Relaxed point defects in IrCdIn (Pmmm)

Each is one defect in a periodic cell, named by the atoms that it adds and removes. Nearby atoms may have rearranged, and its site needn't be the most stable one. Unless it was free, the lattice is the bulk crystal's, which may come from another functional.

One In vacancy (Cd16In15Ir16), relaxed in r2SCAN:
47
Lattice="-5.9612 0 -9.0643 0 0 18.1287 11.9225 9.43 9.0643" pbc="T T T"
Cd -1.51 2.353 -4.531
Ir -5.898 0 -4.442
Ir -3.044 0 -4.442
In -1.49 0 -2.266
In 1.49 4.715 -2.266
In -4.471 0 -2.157
Cd -1.471 2.353 -0.002
Ir 2.976 4.718 0.003
Ir -2.934 0 0.06
Cd 1.49 2.328 0.139
In -4.471 0 2.266
In -1.206 0 2.266
In 1.49 4.728 2.266
In 4.471 4.715 2.266
Cd 1.49 2.328 4.393
Ir -2.934 0 4.472
Cd -1.471 2.353 4.534
Ir 2.976 4.718 4.53
Cd 4.491 7.077 4.534
In -4.471 0 6.689
In -1.49 0 6.798
In 1.49 4.715 6.798
In 4.471 4.715 6.798
Ir -5.898 0 8.974
Ir -3.044 0 8.974
Ir -0.047 0 9.125
Cd 1.49 2.346 9.102
Cd -1.51 2.353 9.063
Ir 0.004 4.712 9.067
Ir 2.976 4.712 9.067
Ir 5.966 4.718 9.067
Cd 4.451 7.077 9.063
Cd 7.452 7.084 9.102
In -1.774 0 11.33
In 1.49 4.702 11.33
In 4.471 4.715 11.33
Ir -0.047 0 13.536
Cd 1.49 2.346 13.559
Ir 0.004 4.712 13.594
Ir 2.976 4.712 13.594
Ir 5.966 4.718 13.594
Cd 4.451 7.077 13.598
Cd 7.452 7.084 13.559
In 4.471 4.715 15.863
Cd 4.491 7.077 18.127
Cd 7.452 7.102 18.268
Cd 7.452 7.102 22.522
